Relaxed structures from a DFT study of a Ga vacancy near the interface of pseudomorphic Al0.5Ga0.5N on GaN(0001)

They can include metastable forms and reference structures, such as a clean host or a free molecule. Learned potentials proposed many of the starting structures, and made any amorphous part.

A periodic cell (Al40Ga119N160, net moment 3 μB), relaxed in HSE06:
319
Lattice="12.7344 0 0 0 11.0283 0 0 0 25.6158" pbc="T T T"
N 0.001 1.839 0.73
N 3.181 1.836 0.686
N 6.369 1.839 0.731
N 9.548 1.838 0.685
N 1.589 4.594 0.683
N 4.777 4.596 0.729
N 7.957 4.594 0.685
N 11.144 4.596 0.73
N 3.185 7.353 0.717
N 6.365 7.351 0.685
N 9.552 7.354 0.731
N 12.732 7.351 0.683
N 1.593 10.111 0.729
N 4.773 10.109 0.685
N 7.961 10.111 0.731
N 11.139 10.109 0.686
Ga 4.77 0.916 1.338
Ga 11.137 0.917 1.339
Ga 3.178 3.674 1.336
Ga 9.545 3.674 1.338
Ga 1.588 6.431 1.332
Ga 4.778 6.437 1.346
Ga 7.953 6.43 1.338
Ga 3.188 9.191 1.346
Ga 6.362 9.188 1.337
Ga 12.729 9.187 1.337
Ga 1.596 0.922 1.351
Ga 7.964 0.923 1.352
Ga 0.004 3.68 1.351
Ga 6.372 3.679 1.351
Ga 11.148 6.436 1.351
Ga 9.555 9.193 1.353
N 1.592 0.92 3.306
N 4.772 0.918 3.298
N 7.96 0.92 3.307
N 11.139 0.918 3.299
N 0.001 3.677 3.306
N 3.18 3.675 3.297
N 6.368 3.677 3.306
N 9.548 3.675 3.298
N 1.589 6.432 3.294
N 4.776 6.434 3.303
N 7.956 6.432 3.298
N 11.143 6.434 3.306
N 3.184 9.19 3.303
N 6.364 9.189 3.298
N 9.552 9.191 3.307
N 12.731 9.189 3.297
Ga 3.183 1.839 3.936
Ga 6.365 1.838 3.933
Ga 9.551 1.839 3.937
Ga 12.732 1.838 3.933
Ga 1.592 4.596 3.935
Ga 4.773 4.595 3.932
Ga 7.959 4.596 3.937
Ga 11.141 4.594 3.933
Ga 0.001 7.352 3.935
Ga 3.182 7.351 3.931
Ga 6.366 7.352 3.935
Ga 9.549 7.351 3.933
Ga 1.59 10.108 3.932
Ga 4.775 10.109 3.935
Ga 7.957 10.108 3.934
Ga 11.143 10.11 3.937
N 3.182 1.838 5.894
N 6.365 1.838 5.892
N 9.55 1.838 5.894
N 12.732 1.838 5.892
N 1.591 4.595 5.893
N 4.773 4.595 5.891
N 7.958 4.595 5.894
N 11.141 4.594 5.892
N -0.001 7.352 5.893
N 3.182 7.351 5.891
N 6.366 7.352 5.893
N 9.549 7.351 5.892
N 1.59 10.108 5.891
N 4.774 10.109 5.893
N 7.957 10.109 5.893
N 11.142 10.109 5.894
Ga 1.59 0.918 6.525
Ga 4.774 0.919 6.525
Ga 7.957 0.918 6.526
Ga 11.141 0.919 6.526
Ga 3.182 3.676 6.525
Ga 6.365 3.676 6.526
Ga 9.549 3.676 6.527
Ga 12.732 3.676 6.525
Ga 1.591 6.433 6.525
Ga 4.773 6.433 6.525
Ga 7.957 6.433 6.526
Ga 11.141 6.433 6.526
Ga -0.001 9.19 6.526
Ga 3.181 9.189 6.525
Ga 6.365 9.19 6.526
Ga 9.549 9.19 6.526
N 1.589 0.918 8.485
N 4.774 0.918 8.482
N 7.957 0.918 8.486
N 11.14 0.919 8.483
N 3.182 3.676 8.483
N 6.364 3.675 8.485
N 9.549 3.675 8.483
N 12.732 3.675 8.485
N 1.59 6.432 8.483
N 4.773 6.432 8.485
N 7.957 6.433 8.483
N 11.14 6.432 8.485
N 3.181 9.189 8.485
N 6.365 9.19 8.483
N 9.548 9.189 8.485
N 12.732 9.19 8.483
Ga 3.182 1.838 9.114
Ga 6.364 1.837 9.118
Ga 9.55 1.838 9.117
Ga 12.731 1.837 9.118
Ga 1.59 4.595 9.115
Ga 4.772 4.594 9.118
Ga 7.958 4.595 9.116
Ga 11.139 4.594 9.119
Ga 3.18 7.351 9.118
Ga 6.366 7.352 9.115
Ga 9.547 7.351 9.118
Ga 12.733 7.352 9.115
Ga 1.588 10.108 9.118
Ga 4.774 10.109 9.115
Ga 7.956 10.108 9.118
Ga 11.141 10.109 9.115
N 3.183 1.838 11.071
N 6.362 1.836 11.078
N 9.55 1.839 11.074
N 12.729 1.835 11.078
N 1.591 4.595 11.072
N 4.771 4.592 11.078
N 7.959 4.595 11.073
N 11.137 4.593 11.078
N 3.178 7.349 11.078
N -0.001 7.352 11.072
N 6.367 7.352 11.072
N 9.546 7.35 11.078
N 1.587 10.107 11.078
N 4.775 10.11 11.072
N 7.955 10.108 11.078
N 11.141 10.11 11.072
Ga 1.591 0.92 11.704
Ga 4.771 0.917 11.715
Ga 7.958 0.919 11.706
Ga 11.137 0.917 11.716
Ga 3.179 3.672 11.714
Ga 6.367 3.676 11.705
Ga 9.546 3.674 11.717
Ga 12.732 3.676 11.704
Ga 1.586 6.43 11.714
Ga 4.774 6.433 11.704
Ga 7.954 6.431 11.715
Ga 11.141 6.433 11.704
Ga 3.183 9.19 11.703
Ga 6.363 9.188 11.713
Ga 9.55 9.191 11.705
Ga 12.728 9.188 11.713
N 1.62 0.936 13.658
N 4.743 0.901 13.681
N 7.987 0.937 13.66
N 11.109 0.901 13.684
N 0.026 3.692 13.658
N 3.151 3.654 13.68
N 6.396 3.693 13.659
N 9.518 3.659 13.685
N 1.558 6.414 13.682
N 4.803 6.449 13.659
N 7.926 6.415 13.682
N 11.169 6.449 13.658
N 3.212 9.207 13.659
N 6.336 9.173 13.678
N 9.578 9.207 13.659
N 12.699 9.172 13.678
Ga 0 1.838 14.278
Al 3.18 1.834 14.265
Ga 6.367 1.839 14.279
Al 9.547 1.838 14.266
Al 1.588 4.59 14.26
Ga 4.774 4.592 14.273
Al 7.955 4.595 14.267
Ga 11.143 4.596 14.279
Ga 3.182 7.352 14.272
Al 6.365 7.353 14.259
Ga 9.55 7.353 14.278
Al 12.728 7.352 14.259
Ga 1.589 10.11 14.272
Al 4.775 10.108 14.259
Ga 7.959 10.111 14.278
Al 11.138 10.108 14.264
N 3.15 1.812 16.163
N 9.517 1.822 16.162
N 0.027 1.852 16.236
N 6.394 1.855 16.237
N 1.56 4.569 16.153
N 4.797 4.607 16.228
N 7.922 4.579 16.164
N 11.171 4.612 16.239
N 6.332 7.338 16.152
N 12.697 7.336 16.152
N 3.206 7.365 16.239
N 9.576 7.37 16.236
N 1.614 10.122 16.227
N 4.746 10.087 16.152
N 7.986 10.127 16.237
N 11.107 10.091 16.161
Al 1.595 0.915 16.802
Ga 4.766 0.907 16.807
Al 7.963 0.924 16.801
Ga 11.131 0.914 16.804
Al 0.005 3.678 16.8
Ga 3.172 3.666 16.802
Al 6.367 3.681 16.803
Ga 9.539 3.674 16.807
Ga 1.586 6.429 16.789
Al 4.772 6.438 16.784
Ga 7.943 6.432 16.807
Al 11.146 6.438 16.8
Al 3.187 9.185 16.782
Ga 6.356 9.185 16.804
Al 9.553 9.194 16.8
Ga 12.722 9.184 16.801
N 4.976 6.358 18.647
N 3.22 9.404 18.646
N 1.616 0.938 18.699
N 7.996 0.941 18.696
N 0.023 3.679 18.697
N 6.402 3.691 18.698
N 1.355 6.295 18.701
N 11.16 6.455 18.696
N 9.584 9.212 18.696
N 4.756 0.906 18.769
N 11.104 0.9 18.765
N 3.151 3.641 18.765
N 9.516 3.661 18.767
N 7.934 6.421 18.768
N 6.347 9.179 18.767
N 12.69 9.178 18.764
Al 3.179 1.818 19.335
Ga 6.383 1.846 19.338
Al 9.543 1.84 19.335
Ga 12.733 1.833 19.338
Al 7.949 4.597 19.335
Ga 11.149 4.602 19.335
Ga 9.553 7.363 19.339
Ga 7.975 10.121 19.338
Al 11.128 10.111 19.336
Al 1.587 4.542 19.351
Ga 4.768 4.58 19.352
Al 6.382 7.373 19.356
Al 12.69 7.374 19.352
Ga 1.576 10.107 19.353
Al 4.803 10.114 19.356
N 3.149 1.815 21.23
N 9.516 1.82 21.229
N 1.556 4.561 21.233
N 7.924 4.577 21.229
N 6.343 7.338 21.238
N 12.689 7.338 21.233
N 4.751 10.096 21.238
N 11.106 10.09 21.23
N 0.026 1.855 21.3
N 6.402 1.856 21.3
N 4.808 4.601 21.303
N 11.173 4.615 21.298
N 9.581 7.373 21.301
N 1.613 10.133 21.304
N 7.992 10.129 21.3
N 3.213 7.369 21.462
Ga 1.569 6.419 21.843
Al 1.594 0.927 21.871
Ga 4.769 0.92 21.872
Al 7.966 0.923 21.871
Ga 11.13 0.913 21.87
Al -0.001 3.676 21.872
Ga 3.175 3.666 21.875
Al 6.378 3.676 21.871
Ga 9.54 3.672 21.866
Al 4.8 6.424 21.855
Ga 7.955 6.427 21.872
Al 11.143 6.436 21.872
Al 3.188 9.217 21.856
Ga 6.361 9.187 21.878
Al 9.556 9.195 21.872
Ga 12.721 9.188 21.876
N 1.626 0.942 23.765
N 4.743 0.903 23.829
N 7.995 0.94 23.766
N 11.107 0.899 23.828
N 0.032 3.695 23.765
N 3.15 3.655 23.829
N 6.405 3.696 23.765
N 9.517 3.657 23.826
N 1.551 6.41 23.819
N 4.819 6.449 23.761
N 7.928 6.413 23.829
N 11.175 6.453 23.765
N 3.219 9.221 23.762
N 6.335 9.172 23.832
N 9.586 9.211 23.766
N 12.699 9.172 23.83
Ga 0.004 1.841 24.395
Al 3.18 1.836 24.404
Ga 6.374 1.842 24.395
Al 9.547 1.837 24.403
Al 1.587 4.593 24.399
Ga 4.782 4.597 24.393
Al 7.956 4.593 24.403
Ga 11.147 4.598 24.394
Al 12.73 7.349 24.4
Ga 3.189 7.355 24.372
Al 6.366 7.35 24.402
Ga 9.557 7.356 24.396
Ga 1.596 10.114 24.393
Al 4.773 10.11 24.402
Ga 7.966 10.114 24.396
Al 11.138 10.108 24.405

A periodic cell (Al40Ga119N160, net moment 1 μB), relaxed in HSE06:
319
Lattice="12.7344 0 0 0 11.0283 0 0 0 25.6158" pbc="T T T"
N 0.001 1.842 0.729
N 3.18 1.839 0.685
N 6.369 1.842 0.73
N 9.548 1.84 0.685
N 1.589 4.596 0.685
N 4.777 4.598 0.732
N 7.956 4.597 0.685
N 11.143 4.599 0.729
N 3.185 7.356 0.721
N 6.365 7.354 0.686
N 9.552 7.356 0.73
N 12.731 7.354 0.684
N 1.593 10.113 0.727
N 4.773 10.111 0.683
N 7.961 10.114 0.73
N 11.139 10.111 0.685
Ga 4.77 0.919 1.337
Ga 11.136 0.919 1.338
Ga 3.177 3.675 1.339
Ga 9.545 3.676 1.339
Ga 1.587 6.434 1.335
Ga 4.779 6.439 1.349
Ga 7.954 6.433 1.339
Ga 3.188 9.195 1.347
Ga 6.361 9.191 1.338
Ga 12.729 9.191 1.337
Ga 1.595 0.924 1.351
Ga 7.963 0.925 1.352
Ga 0.003 3.681 1.352
Ga 6.372 3.681 1.353
Ga 11.147 6.439 1.352
Ga 9.555 9.196 1.352
N 1.592 0.921 3.305
N 4.772 0.919 3.297
N 7.96 0.922 3.306
N 11.139 0.92 3.298
N 0.001 3.679 3.306
N 3.18 3.677 3.298
N 6.368 3.679 3.307
N 9.548 3.677 3.298
N 1.589 6.434 3.296
N 4.776 6.436 3.304
N 7.956 6.434 3.299
N 11.143 6.436 3.306
N 3.184 9.192 3.303
N 6.364 9.191 3.297
N 9.552 9.193 3.307
N 12.731 9.191 3.297
Ga 3.183 1.84 3.937
Ga 6.365 1.839 3.934
Ga 9.551 1.84 3.937
Ga 12.732 1.839 3.933
Ga 1.592 4.598 3.937
Ga 4.773 4.596 3.933
Ga 7.959 4.597 3.938
Ga 11.141 4.596 3.934
Ga 0 7.354 3.936
Ga 3.182 7.353 3.933
Ga 6.367 7.354 3.936
Ga 9.549 7.353 3.934
Ga 1.59 10.11 3.932
Ga 4.775 10.111 3.936
Ga 7.957 10.11 3.934
Ga 11.143 10.111 3.937
N 3.183 1.839 5.893
N 6.366 1.838 5.892
N 9.55 1.839 5.894
N 12.733 1.838 5.892
N 1.591 4.596 5.893
N 4.774 4.595 5.892
N 7.958 4.596 5.894
N 11.141 4.595 5.892
N -0.001 7.353 5.893
N 3.182 7.352 5.891
N 6.366 7.353 5.893
N 9.549 7.352 5.892
N 1.59 10.109 5.891
N 4.774 10.11 5.893
N 7.957 10.109 5.892
N 11.142 10.11 5.893
Ga 1.59 0.919 6.526
Ga 4.774 0.919 6.526
Ga 7.957 0.919 6.526
Ga 11.142 0.919 6.527
Ga 3.183 3.676 6.527
Ga 6.365 3.676 6.527
Ga 9.55 3.676 6.527
Ga 12.733 3.676 6.526
Ga 1.591 6.434 6.527
Ga 4.774 6.433 6.526
Ga 7.958 6.434 6.527
Ga 11.141 6.433 6.526
Ga -0.001 9.191 6.526
Ga 3.182 9.19 6.526
Ga 6.366 9.191 6.526
Ga 9.549 9.191 6.526
N 1.59 0.918 8.484
N 4.774 0.918 8.482
N 7.957 0.918 8.485
N 11.141 0.918 8.483
N 3.182 3.675 8.483
N 6.365 3.675 8.485
N 9.549 3.675 8.483
N 12.732 3.675 8.485
N 1.59 6.432 8.483
N 4.773 6.432 8.485
N 7.957 6.433 8.483
N 11.141 6.432 8.485
N 3.181 9.189 8.484
N 6.366 9.189 8.483
N 9.549 9.19 8.484
N 12.733 9.189 8.482
Ga 3.183 1.837 9.116
Ga 6.364 1.836 9.119
Ga 9.55 1.838 9.117
Ga 12.732 1.836 9.119
Ga 1.591 4.595 9.116
Ga 4.773 4.593 9.119
Ga 7.959 4.595 9.116
Ga 11.14 4.593 9.119
Ga 0 7.352 9.117
Ga 3.181 7.351 9.119
Ga 6.366 7.352 9.116
Ga 9.548 7.351 9.118
Ga 1.589 10.108 9.118
Ga 4.774 10.109 9.116
Ga 7.956 10.108 9.118
Ga 11.142 10.109 9.116
N 3.184 1.835 11.071
N 6.363 1.833 11.078
N 9.551 1.838 11.073
N 12.73 1.834 11.078
N 1.592 4.594 11.073
N 4.771 4.591 11.079
N 7.96 4.594 11.072
N 11.138 4.591 11.078
N 3.179 7.348 11.078
N 9.547 7.35 11.077
N 0.001 7.352 11.073
N 6.367 7.351 11.073
N 1.588 10.106 11.076
N 4.775 10.108 11.071
N 7.955 10.107 11.077
N 11.143 10.109 11.072
Ga 1.592 0.917 11.707
Ga 4.771 0.914 11.717
Ga 7.959 0.918 11.706
Ga 11.138 0.916 11.717
Ga -0.001 3.674 11.704
Ga 3.179 3.669 11.713
Ga 6.368 3.674 11.704
Ga 9.547 3.673 11.716
Ga 1.588 6.43 11.716
Ga 4.775 6.432 11.705
Ga 7.956 6.429 11.713
Ga 11.142 6.432 11.703
Ga 3.183 9.19 11.705
Ga 6.363 9.189 11.714
Ga 9.551 9.19 11.705
Ga 12.73 9.188 11.715
N 1.621 0.932 13.659
N 4.743 0.897 13.683
N 7.988 0.935 13.66
N 11.11 0.9 13.683
N 0.027 3.689 13.658
N 3.151 3.65 13.678
N 6.398 3.689 13.657
N 9.519 3.657 13.684
N 1.56 6.413 13.684
N 4.804 6.448 13.661
N 7.929 6.413 13.679
N 11.17 6.448 13.657
N 3.212 9.204 13.656
N 6.336 9.173 13.678
N 9.579 9.207 13.659
N 12.701 9.172 13.679
Ga 0.003 1.834 14.279
Al 3.18 1.829 14.268
Ga 6.366 1.834 14.28
Al 9.548 1.836 14.265
Al 1.589 4.587 14.257
Ga 4.775 4.587 14.266
Al 7.956 4.593 14.264
Ga 11.144 4.595 14.277
Ga 3.183 7.356 14.278
Al 6.369 7.353 14.253
Ga 9.552 7.353 14.276
Al 12.728 7.353 14.258
Ga 1.595 10.105 14.286
Al 4.771 10.103 14.27
Ga 7.959 10.109 14.279
Al 11.14 10.107 14.265
N 6.34 7.338 16.145
N 0.028 1.85 16.236
N 3.15 1.809 16.165
N 9.517 1.821 16.161
N 6.394 1.851 16.237
N 1.559 4.566 16.151
N 4.8 4.6 16.222
N 7.924 4.578 16.162
N 11.171 4.612 16.237
N 12.697 7.336 16.15
N 3.21 7.36 16.244
N 9.578 7.37 16.235
N 1.616 10.117 16.234
N 4.744 10.081 16.158
N 7.987 10.127 16.237
N 11.107 10.091 16.16
Al 4.78 6.433 16.744
Al 1.596 0.909 16.811
Ga 4.764 0.898 16.816
Al 7.963 0.923 16.799
Ga 11.132 0.913 16.803
Al 0.004 3.674 16.797
Ga 3.172 3.66 16.796
Al 6.37 3.675 16.797
Ga 9.54 3.672 16.804
Ga 1.587 6.429 16.767
Ga 7.948 6.431 16.8
Al 11.147 6.438 16.796
Ga 6.353 9.188 16.805
Al 9.555 9.196 16.799
Ga 12.726 9.187 16.805
Al 3.188 9.184 16.868
N 5.029 6.323 18.619
N 1.608 0.95 18.703
N 7.997 0.945 18.695
N 0.016 3.682 18.695
N 6.407 3.694 18.695
N 1.322 6.275 18.685
N 11.158 6.456 18.694
N 9.583 9.217 18.697
N 3.222 9.311 18.695
N 4.761 0.915 18.774
N 11.101 0.904 18.764
N 3.15 3.645 18.765
N 9.515 3.663 18.766
N 7.936 6.422 18.764
N 6.344 9.184 18.768
N 12.691 9.183 18.766
Ga -0.001 1.828 19.336
Al 3.177 1.81 19.331
Ga 6.38 1.838 19.335
Al 9.543 1.841 19.334
Al 7.952 4.599 19.333
Ga 11.145 4.603 19.334
Ga 9.555 7.369 19.334
Al 12.675 7.39 19.348
Ga 1.632 10.087 19.328
Al 4.745 10.093 19.333
Ga 7.968 10.126 19.334
Al 11.133 10.116 19.334
Al 1.579 4.521 19.352
Ga 4.774 4.547 19.355
Al 6.405 7.391 19.354
N 3.148 1.82 21.23
N 9.515 1.824 21.229
N 1.555 4.565 21.233
N 7.924 4.582 21.229
N 6.339 7.341 21.234
N 12.689 7.342 21.231
N 4.752 10.104 21.237
N 11.104 10.094 21.229
N 0.022 1.86 21.3
N 6.404 1.861 21.3
N 4.807 4.604 21.303
N 11.171 4.619 21.298
N 9.58 7.377 21.298
N 1.61 10.141 21.304
N 7.991 10.132 21.3
N 3.211 7.367 21.52
Al 3.186 9.245 21.849
Al 1.59 0.929 21.865
Ga 4.77 0.922 21.865
Al 7.966 0.926 21.869
Ga 11.128 0.917 21.868
Ga 3.173 3.664 21.878
Al 6.381 3.675 21.872
Ga 9.54 3.674 21.866
Al 12.729 3.675 21.872
Ga 1.543 6.41 21.86
Al 4.824 6.414 21.876
Ga 7.957 6.431 21.871
Al 11.139 6.44 21.871
Ga 6.356 9.199 21.873
Al 9.555 9.2 21.869
Ga 12.724 9.2 21.87
N 1.625 0.946 23.764
N 4.742 0.907 23.827
N 7.995 0.943 23.765
N 11.107 0.903 23.827
N 0.032 3.7 23.765
N 3.149 3.659 23.831
N 6.404 3.7 23.765
N 9.516 3.661 23.825
N 1.551 6.413 23.824
N 7.926 6.417 23.827
N 4.818 6.452 23.769
N 11.175 6.457 23.764
N 3.218 9.222 23.76
N 6.335 9.175 23.83
N 9.585 9.214 23.765
N 12.697 9.175 23.828
Ga 0.003 1.843 24.394
Al 3.179 1.837 24.403
Ga 6.373 1.844 24.395
Al 9.546 1.84 24.402
Al 1.585 4.593 24.404
Ga 4.782 4.596 24.399
Al 7.956 4.596 24.404
Ga 11.146 4.602 24.394
Ga 3.188 7.363 24.382
Al 6.368 7.357 24.406
Ga 9.556 7.361 24.395
Al 12.726 7.356 24.402
Ga 1.594 10.118 24.39
Al 4.773 10.114 24.4
Ga 7.966 10.117 24.395
Al 11.137 10.111 24.403

A periodic cell (Al40Ga119N160, charge -1, net moment 2 μB), relaxed in HSE06:
319
Lattice="12.7344 0 0 0 11.0283 0 0 0 25.6158" pbc="T T T"
N 0 1.84 0.727
N 3.179 1.838 0.682
N 6.368 1.841 0.729
N 9.547 1.839 0.684
N 1.587 4.595 0.678
N 4.775 4.596 0.728
N 7.955 4.595 0.684
N 11.142 4.597 0.727
N 3.184 7.354 0.714
N 6.364 7.353 0.685
N 9.551 7.355 0.729
N 12.73 7.351 0.677
N 1.592 10.111 0.723
N 4.772 10.11 0.681
N 7.96 10.113 0.73
N 11.138 10.109 0.683
Ga 1.594 0.922 1.342
Ga 4.768 0.918 1.331
Ga 7.962 0.924 1.347
Ga 11.136 0.917 1.331
Ga 0.003 3.68 1.342
Ga 3.175 3.674 1.329
Ga 6.37 3.68 1.347
Ga 9.544 3.675 1.332
Ga 1.586 6.432 1.323
Ga 4.776 6.438 1.34
Ga 7.953 6.432 1.333
Ga 11.147 6.437 1.343
Ga 3.186 9.193 1.338
Ga 6.36 9.19 1.332
Ga 9.554 9.194 1.346
Ga 12.728 9.187 1.327
N 1.592 0.92 3.301
N 4.772 0.919 3.294
N 7.959 0.921 3.304
N 11.139 0.918 3.295
N 0 3.678 3.301
N 3.179 3.676 3.293
N 6.367 3.678 3.304
N 9.547 3.676 3.296
N 1.588 6.433 3.289
N 4.775 6.435 3.3
N 7.955 6.433 3.296
N 11.143 6.435 3.301
N 3.184 9.191 3.298
N 6.364 9.19 3.295
N 9.551 9.192 3.304
N 12.731 9.189 3.292
Ga 3.182 1.839 3.931
Ga 6.364 1.838 3.93
Ga 9.55 1.839 3.933
Ga 12.732 1.838 3.928
Ga 1.591 4.597 3.93
Ga 4.772 4.596 3.928
Ga 7.958 4.596 3.934
Ga 11.14 4.595 3.928
Ga 0 7.353 3.93
Ga 3.18 7.352 3.926
Ga 6.365 7.353 3.932
Ga 9.549 7.352 3.929
Ga 1.589 10.108 3.926
Ga 4.774 10.11 3.931
Ga 7.956 10.109 3.93
Ga 11.143 10.11 3.932
N 3.182 1.838 5.889
N 6.365 1.838 5.889
N 9.55 1.838 5.891
N 12.732 1.838 5.888
N 1.59 4.595 5.888
N 4.773 4.595 5.887
N 7.958 4.595 5.891
N 11.141 4.595 5.888
N -0.001 7.352 5.888
N 3.182 7.352 5.886
N 6.366 7.352 5.89
N 9.549 7.352 5.889
N 1.59 10.109 5.886
N 4.774 10.109 5.889
N 7.957 10.109 5.889
N 11.142 10.109 5.89
Ga 1.589 0.918 6.523
Ga 4.774 0.919 6.524
Ga 7.957 0.919 6.525
Ga 11.142 0.919 6.525
Ga 3.182 3.676 6.524
Ga 6.364 3.676 6.525
Ga 9.55 3.676 6.525
Ga 12.732 3.676 6.524
Ga 1.59 6.433 6.523
Ga 4.773 6.433 6.524
Ga 7.958 6.434 6.525
Ga 11.141 6.433 6.524
Ga -0.001 9.19 6.524
Ga 3.181 9.19 6.523
Ga 6.365 9.19 6.524
Ga 9.549 9.19 6.524
N 1.589 0.918 8.48
N 4.774 0.918 8.479
N 7.957 0.918 8.483
N 11.141 0.918 8.48
N 3.182 3.675 8.479
N 6.365 3.675 8.483
N 9.55 3.675 8.48
N 12.732 3.675 8.481
N 1.59 6.432 8.478
N 4.773 6.432 8.481
N 7.958 6.433 8.48
N 11.141 6.432 8.481
N 3.181 9.189 8.48
N 6.366 9.19 8.48
N 9.549 9.189 8.482
N 12.733 9.189 8.478
Ga 3.183 1.837 9.117
Ga 6.364 1.836 9.12
Ga 9.551 1.838 9.119
Ga 12.732 1.837 9.121
Ga 1.591 4.595 9.117
Ga 4.772 4.594 9.121
Ga 7.959 4.595 9.118
Ga 11.14 4.594 9.121
Ga 0 7.352 9.117
Ga 3.18 7.351 9.12
Ga 6.366 7.352 9.118
Ga 9.549 7.351 9.12
Ga 1.589 10.107 9.12
Ga 4.774 10.109 9.117
Ga 7.957 10.108 9.12
Ga 11.143 10.109 9.118
N 3.184 1.837 11.068
N 6.363 1.835 11.076
N 9.552 1.839 11.072
N 12.731 1.835 11.076
N 1.592 4.595 11.069
N 4.771 4.592 11.077
N 7.96 4.595 11.071
N 11.139 4.592 11.076
N 3.179 7.349 11.073
N 9.548 7.35 11.076
N 0.001 7.352 11.068
N 6.367 7.352 11.071
N 1.588 10.106 11.074
N 4.775 10.109 11.069
N 7.956 10.107 11.075
N 11.144 10.11 11.07
Ga 1.592 0.917 11.711
Ga 4.77 0.916 11.721
Ga 7.96 0.919 11.711
Ga 11.14 0.916 11.722
Ga 0.001 3.676 11.712
Ga 3.178 3.672 11.72
Ga 6.368 3.676 11.709
Ga 9.548 3.674 11.723
Ga 1.588 6.43 11.723
Ga 4.773 6.434 11.712
Ga 7.956 6.431 11.719
Ga 11.145 6.433 11.711
Ga 3.183 9.188 11.711
Ga 6.363 9.189 11.717
Ga 9.552 9.191 11.71
Ga 12.732 9.187 11.722
N 1.622 0.933 13.658
N 4.744 0.9 13.681
N 7.989 0.937 13.66
N 11.111 0.9 13.683
N 0.029 3.692 13.659
N 3.15 3.653 13.679
N 6.398 3.692 13.658
N 9.52 3.659 13.685
N 1.56 6.413 13.678
N 7.93 6.414 13.68
N 11.173 6.449 13.659
N 4.803 6.45 13.661
N 3.213 9.205 13.655
N 6.338 9.174 13.676
N 9.581 9.207 13.659
N 12.703 9.17 13.679
Ga 0.005 1.838 14.29
Al 3.179 1.832 14.276
Ga 6.366 1.837 14.288
Al 9.55 1.837 14.272
Al 1.589 4.596 14.28
Ga 4.773 4.591 14.277
Al 7.956 4.594 14.272
Ga 11.148 4.597 14.29
Al 0.002 7.349 14.28
Ga 3.175 7.355 14.302
Al 6.366 7.353 14.261
Ga 9.556 7.353 14.286
Ga 1.595 10.105 14.295
Al 4.771 10.104 14.273
Ga 7.961 10.11 14.285
Al 11.144 10.106 14.273
N 6.338 7.339 16.15
N 0.028 1.849 16.239
N 3.151 1.808 16.167
N 9.518 1.822 16.165
N 6.395 1.856 16.239
N 1.561 4.567 16.159
N 4.799 4.604 16.226
N 7.924 4.58 16.166
N 11.172 4.612 16.243
N 12.7 7.335 16.159
N 3.209 7.367 16.245
N 9.578 7.37 16.238
N 1.616 10.118 16.233
N 4.751 10.087 16.154
N 7.99 10.129 16.239
N 11.108 10.09 16.163
Al 1.597 0.906 16.82
Ga 4.762 0.9 16.824
Al 7.964 0.926 16.805
Ga 11.135 0.911 16.813
Al 0.012 3.678 16.817
Ga 3.163 3.665 16.81
Al 6.366 3.681 16.805
Ga 9.543 3.675 16.814
Al 4.767 6.441 16.76
Ga 7.947 6.435 16.809
Al 11.158 6.441 16.815
Ga 6.352 9.189 16.81
Al 9.558 9.195 16.806
Ga 12.731 9.176 16.818
Ga 1.59 6.428 16.901
Al 3.193 9.184 16.874
N 5.023 6.333 18.627
N 1.605 0.944 18.709
N 7.997 0.948 18.7
N 0.005 3.653 18.707
N 6.403 3.703 18.701
N 11.138 6.46 18.706
N 9.58 9.216 18.701
N 3.243 9.357 18.684
N 4.769 0.933 18.779
N 11.096 0.891 18.771
N 3.14 3.641 18.77
N 9.511 3.662 18.772
N 1.41 6.312 18.759
N 7.928 6.426 18.77
N 6.349 9.191 18.771
N 12.693 9.169 18.772
Al 3.168 1.818 19.33
Al 9.546 1.84 19.335
Ga 12.733 1.826 19.337
Ga 6.381 1.851 19.336
Al 1.56 4.599 19.324
Ga 4.751 4.56 19.349
Al 7.949 4.603 19.334
Ga 11.157 4.608 19.327
Al 0.013 7.329 19.323
Ga 9.559 7.366 19.337
Ga 1.635 10.071 19.321
Al 4.752 10.112 19.331
Ga 7.972 10.128 19.335
Al 11.142 10.099 19.334
Al 6.395 7.395 19.356
N 3.147 1.816 21.234
N 9.514 1.822 21.233
N 1.547 4.552 21.236
N 7.921 4.582 21.233
N 6.338 7.343 21.239
N 12.68 7.337 21.234
N 4.756 10.108 21.241
N 11.102 10.09 21.234
N 0.019 1.85 21.308
N 6.405 1.863 21.305
N 4.804 4.603 21.304
N 11.167 4.616 21.301
N 9.573 7.377 21.306
N 1.609 10.135 21.305
N 7.991 10.133 21.304
N 3.215 7.367 21.524
Ga 1.546 6.407 21.814
Al 3.187 9.241 21.837
Al 1.588 0.922 21.859
Ga 4.768 0.925 21.861
Al 7.965 0.926 21.868
Ga 11.129 0.91 21.864
Ga 3.161 3.666 21.864
Al 6.376 3.678 21.867
Ga 9.54 3.674 21.86
Al 12.729 3.672 21.862
Al 4.818 6.413 21.869
Ga 7.955 6.432 21.868
Al 11.141 6.439 21.862
Ga 6.355 9.199 21.87
Al 9.555 9.198 21.867
Ga 12.725 9.184 21.855
N 1.624 0.943 23.764
N 4.742 0.906 23.829
N 7.993 0.942 23.767
N 11.104 0.9 23.829
N 0.028 3.695 23.765
N 3.148 3.657 23.828
N 6.402 3.699 23.766
N 9.513 3.658 23.826
N 1.55 6.41 23.813
N 4.819 6.449 23.768
N 7.924 6.416 23.83
N 11.171 6.454 23.764
N 3.219 9.221 23.756
N 6.335 9.174 23.832
N 9.583 9.213 23.767
N 12.696 9.173 23.826
Ga 0.002 1.841 24.384
Al 3.177 1.837 24.395
Ga 6.372 1.843 24.389
Al 9.546 1.838 24.397
Al 1.583 4.595 24.388
Ga 4.777 4.594 24.39
Al 7.954 4.595 24.398
Ga 11.145 4.6 24.385
Ga 3.181 7.358 24.365
Al 6.366 7.355 24.401
Ga 9.556 7.358 24.388
Al 12.729 7.351 24.386
Ga 1.593 10.114 24.379
Al 4.771 10.112 24.393
Ga 7.965 10.115 24.39
Al 11.138 10.108 24.396
